Relaxed crystal structures

CdCrO4 (I41/amd), relaxed in r2SCAN:
{"group": "I4_1/amd", "origin": 2, "cell": {"a": 6.988, "c": 6.371}, "sites": [["Cd", "4a", 0, 0.75, 0.125], ["Cr", "4b", 0, 0.25, 0.375], ["O", "16h", 0, 0.4378, 0.2201]]}

NaTlCr2O8 (I-4), relaxed in r2SCAN:
{"group": "I-4", "cell": {"a": 4.967, "c": 11.491}, "sites": [["Na", "2a", 0, 0, 0], ["Tl", "2c", 0, 0.5, 0.25], ["Cr", "2b", 0, 0, 0.5], ["Cr", "2d", 0, 0.5, 0.75], ["O", "8g", 0.1282, 0.2417, 0.4189], ["O", "8g", 0.1362, 0.7474, 0.8255]]}

NaYCr2O8 (I-4m2), relaxed in r2SCAN:
{"group": "I-4m2", "cell": {"a": 7.151, "c": 6.178}, "sites": [["Na", "2a", 0, 0, 0], ["Y", "2c", 0, 0.5, 0.25], ["Cr", "2b", 0, 0, 0.5], ["Cr", "2d", 0, 0.5, 0.75], ["O", "8i", 0.1858, 0, 0.6551], ["O", "8i", 0.322, 0, 0.0827]]}

NaScCr2O8 (I-4m2), relaxed in r2SCAN:
{"group": "I-4m2", "cell": {"a": 6.957, "c": 5.982}, "sites": [["Na", "2a", 0, 0, 0], ["Sc", "2c", 0, 0.5, 0.25], ["Cr", "2b", 0, 0, 0.5], ["Cr", "2d", 0, 0.5, 0.75], ["O", "8i", 0.1934, 0, 0.6572], ["O", "8i", 0.3201, 0, 0.0737]]}

NaScCr2O8 (C2/m), relaxed in r2SCAN:
{"group": "C2/m", "cell": {"a": 8.723, "b": 5.609, "c": 6.928, "beta": 89.31}, "sites": [["Sc", "2a", 0, 0, 0], ["Na", "2c", 0, 0, 0.5], ["Cr", "4i", 0.3585, 0, 0.2372], ["O", "4i", 0.2333, 0, 0.0631], ["O", "4i", 0.273, 0, 0.4407], ["O", "8j", 0.4667, 0.2447, 0.2184]]}
